Relaxed structures: I4/mcm Ni2B(101) on Fm-3m Au(111)

5 cells of Ni2B(101) on 11 of Au(111), with [010] along [1-21]; the film is strained by +2.3% and −1.1% in the plane and −0.4% along its normal. The learned potential PET-MAD placed the film on the substrate, for up to three pairs of terminations. DFT then relaxed up to 6 Å on each side of the interface, with the rest of the substrate held and the rest of the film rigid, and the same atoms of each slab alone.

The interface (55 Au, 35 B and 70 Ni atoms), relaxed in r2SCAN+rVV10:
160
Lattice="0 5.0357 0 -15.9904 -2.5178 0 0 0 34.56" pbc="T T F"
Au -13.082 -0.842 6.578
Au -10.174 -0.842 6.578
Au -7.267 -0.842 6.578
Au -14.535 1.676 6.578
Au -11.628 1.676 6.578
Au -8.721 1.676 6.578
Au -5.813 1.676 6.578
Au -2.906 1.676 6.578
Au 0.002 1.676 6.578
Au -4.36 4.194 6.578
Au -1.452 4.194 6.578
Au -14.537 -0.004 9.006
Au -11.629 -0.004 9.006
Au -8.722 -0.004 9.006
Au -5.814 -0.004 9.006
Au -2.907 -0.004 9.006
Au -13.083 2.514 9.006
Au -10.176 2.514 9.006
Au -7.268 2.514 9.006
Au -4.361 2.514 9.006
Au -1.454 2.514 9.006
Au 0 5.032 9.006
Au -14.537 -1.679 11.377
Au -11.629 -1.679 11.377
Au -13.083 0.839 11.377
Au -10.176 0.839 11.377
Au -7.268 0.839 11.377
Au -4.361 0.839 11.377
Au -1.454 0.839 11.377
Au -8.722 3.357 11.377
Au -5.815 3.357 11.377
Au -2.907 3.357 11.377
Au 0 3.357 11.377
Au -13.078 -0.86 13.674
Au -10.185 -0.871 13.695
Au -7.272 -0.835 13.725
Au -11.608 1.721 13.741
Au -5.848 1.695 13.703
Au -2.879 1.656 13.711
Au -0.024 1.662 13.706
Au -14.524 1.706 13.774
Au -4.363 4.211 13.763
Au -1.45 4.219 13.762
Au -8.727 1.681 13.865
Au -8.876 -0.265 16.047
Au -14.524 -0.062 15.953
Au -11.711 0.071 15.965
Au -4.225 2.422 16.007
Au -5.927 0.156 16.117
Au -1.369 2.633 16.079
Au -15.95 -2.487 16.24
Au -2.994 -0.058 16.206
Au -12.975 2.587 16.23
Au -7.057 2.691 16.204
Au -9.943 2.218 16.489
Ni -7.955 1.109 18.041
Ni -4.814 3.764 18.04
Ni -11.217 -1.298 18.054
Ni -1.557 1.105 18.074
Ni -14.428 1.244 18.069
Ni -14.984 -1.247 18.422
B -9.871 0.32 18.356
B -3.47 0.336 18.4
Ni -11.774 1.233 18.415
Ni -5.364 1.26 18.43
B -0.318 2.848 18.36
B -13.089 2.882 18.43
B -6.682 2.86 18.411
Ni -8.586 -1.32 18.471
Ni -2.186 3.701 18.466
Ni -13.027 -0.459 19.58
Ni -6.62 -0.474 19.578
Ni -9.819 2.007 19.564
Ni -3.418 2.018 19.58
Ni -0.229 4.551 19.582
B -14.95 0.328 19.816
B -8.541 0.306 19.827
B -2.15 0.303 19.845
B -11.742 2.837 19.826
B -5.343 2.845 19.808
Ni -10.451 -0.523 20.135
Ni -4.057 -0.528 20.146
Ni -7.258 1.994 20.135
Ni -0.861 2.003 20.14
Ni -13.647 2 20.157
Ni -14.874 -1.325 21.169
Ni -11.668 1.184 21.173
Ni -5.278 1.189 21.17
Ni -8.476 3.7 21.172
Ni -2.08 3.699 21.178
B -0.79 0.331 21.448
B -10.384 2.847 21.439
B -3.988 2.845 21.45
B -13.577 0.331 21.459
B -7.182 0.329 21.452
Ni -12.292 -1.338 21.695
Ni -15.492 1.179 21.696
Ni -9.096 1.179 21.692
Ni -2.699 1.178 21.704
Ni -5.898 3.695 21.695
Ni -10.325 -0.52 22.764
Ni -3.928 -0.52 22.764
Ni -13.523 1.998 22.764
Ni -7.126 1.998 22.764
Ni -0.73 1.998 22.764
B -15.428 -2.191 23.027
B -12.23 0.327 23.027
B -5.834 0.327 23.027
B -9.032 2.845 23.027
B -2.636 2.845 23.027
Ni -14.138 -0.515 23.287
Ni -7.742 -0.515 23.287
Ni -10.94 2.003 23.287
Ni -4.544 2.003 23.287
Ni -1.346 4.52 23.287
Ni -12.173 -1.338 24.357
Ni -15.371 1.18 24.357
Ni -8.975 1.18 24.357
Ni -2.579 1.18 24.357
Ni -5.777 3.697 24.357
B -14.078 -2.19 24.618
B -10.88 0.328 24.618
B -4.484 0.328 24.618
B -7.682 2.846 24.618
B -1.286 2.846 24.618
Ni -15.983 -1.341 24.86
Ni -9.587 -1.341 24.86
Ni -12.785 1.177 24.86
Ni -6.389 1.177 24.86
Ni -3.191 3.695 24.86
Ni -14.019 -0.505 25.9
Ni -7.623 -0.505 25.9
Ni -10.821 2.013 25.9
Ni -4.425 2.013 25.9
Ni -1.227 4.53 25.9
B -15.926 0.318 26.227
B -9.529 0.318 26.227
B -3.133 0.318 26.227
B -12.727 2.836 26.227
B -6.331 2.836 26.227
Ni -11.442 -0.496 26.492
Ni -5.046 -0.496 26.492
Ni -14.64 2.022 26.492
Ni -8.244 2.022 26.492
Ni -1.848 2.022 26.492
Ni -15.865 -1.272 27.553
Ni -9.468 -1.272 27.553
Ni -12.667 1.246 27.553
Ni -6.27 1.246 27.553
Ni -3.072 3.763 27.553
B -14.569 0.32 27.701
B -8.173 0.32 27.701
B -1.777 0.32 27.701
B -11.371 2.837 27.701
B -4.975 2.837 27.701
Ni -13.247 -1.334 27.954
Ni -10.049 1.184 27.954
Ni -3.652 1.184 27.954
Ni -6.851 3.702 27.954
Ni -0.454 3.702 27.954

The strained slab of I4/mcm Ni2B(101) alone (35 B and 70 Ni atoms), relaxed in r2SCAN+rVV10:
105
Lattice="0 5.0357 0 -15.9904 -2.5178 0 0 0 23.04" pbc="T T F"
Ni -11.194 -1.355 6.577
Ni -14.392 1.163 6.577
Ni -7.996 1.163 6.577
Ni -1.599 1.163 6.577
Ni -4.798 3.681 6.577
B -9.885 0.313 6.848
B -3.488 0.313 6.848
B -13.083 2.831 6.848
B -6.686 2.831 6.848
B -0.29 2.831 6.848
Ni -14.99 -1.284 6.992
Ni -8.594 -1.284 6.992
Ni -11.792 1.234 6.992
Ni -5.396 1.234 6.992
Ni -2.197 3.752 6.992
Ni -13.014 -0.509 8.051
Ni -6.618 -0.509 8.051
Ni -9.816 2.009 8.051
Ni -3.42 2.009 8.051
Ni -0.222 4.527 8.051
B -14.928 0.31 8.314
B -8.532 0.31 8.314
B -2.135 0.31 8.314
B -11.73 2.827 8.314
B -5.334 2.828 8.314
Ni -10.446 -0.519 8.628
Ni -4.05 -0.519 8.628
Ni -13.644 1.998 8.628
Ni -7.248 1.998 8.628
Ni -0.852 1.998 8.628
Ni -14.871 -1.341 9.674
Ni -11.673 1.177 9.674
Ni -5.276 1.177 9.674
Ni -8.474 3.694 9.674
Ni -2.078 3.694 9.674
B -13.577 0.319 9.935
B -7.181 0.319 9.935
B -0.784 0.319 9.935
B -10.379 2.837 9.935
B -3.982 2.837 9.935
Ni -12.288 -1.344 10.178
Ni -15.486 1.174 10.178
Ni -9.09 1.174 10.178
Ni -2.694 1.174 10.178
Ni -5.892 3.692 10.178
Ni -10.317 -0.527 11.258
Ni -3.92 -0.527 11.258
Ni -13.515 1.991 11.258
Ni -7.119 1.991 11.258
Ni -0.722 1.991 11.258
B -15.42 -2.198 11.522
B -12.222 0.319 11.522
B -5.826 0.319 11.522
B -9.024 2.837 11.522
B -2.628 2.837 11.522
Ni -14.13 -0.523 11.781
Ni -7.734 -0.523 11.781
Ni -10.932 1.995 11.781
Ni -4.536 1.995 11.781
Ni -1.338 4.513 11.781
Ni -12.165 -1.345 12.851
Ni -15.363 1.172 12.851
Ni -8.967 1.172 12.851
Ni -2.571 1.172 12.851
Ni -5.769 3.69 12.851
B -14.07 -2.197 13.112
B -10.872 0.321 13.112
B -4.476 0.321 13.112
B -7.674 2.838 13.112
B -1.278 2.838 13.112
Ni -15.975 -1.348 13.355
Ni -9.579 -1.348 13.355
Ni -12.777 1.17 13.355
Ni -6.381 1.17 13.355
Ni -3.183 3.687 13.355
Ni -14.012 -0.513 14.394
Ni -7.615 -0.513 14.394
Ni -10.813 2.005 14.394
Ni -4.417 2.005 14.394
Ni -1.219 4.523 14.394
B -15.918 0.311 14.721
B -9.521 0.311 14.721
B -3.125 0.311 14.721
B -12.72 2.829 14.721
B -6.323 2.829 14.721
Ni -11.434 -0.503 14.986
Ni -5.038 -0.503 14.986
Ni -14.632 2.015 14.986
Ni -8.236 2.015 14.986
Ni -1.84 2.015 14.986
Ni -15.857 -1.28 16.047
Ni -9.46 -1.28 16.047
Ni -12.659 1.238 16.047
Ni -6.262 1.238 16.047
Ni -3.064 3.756 16.047
B -14.561 0.312 16.195
B -8.165 0.312 16.195
B -1.769 0.312 16.195
B -11.363 2.83 16.195
B -4.967 2.83 16.195
Ni -13.239 -1.341 16.448
Ni -10.041 1.177 16.448
Ni -3.644 1.177 16.448
Ni -6.843 3.695 16.448
Ni -0.447 3.695 16.448
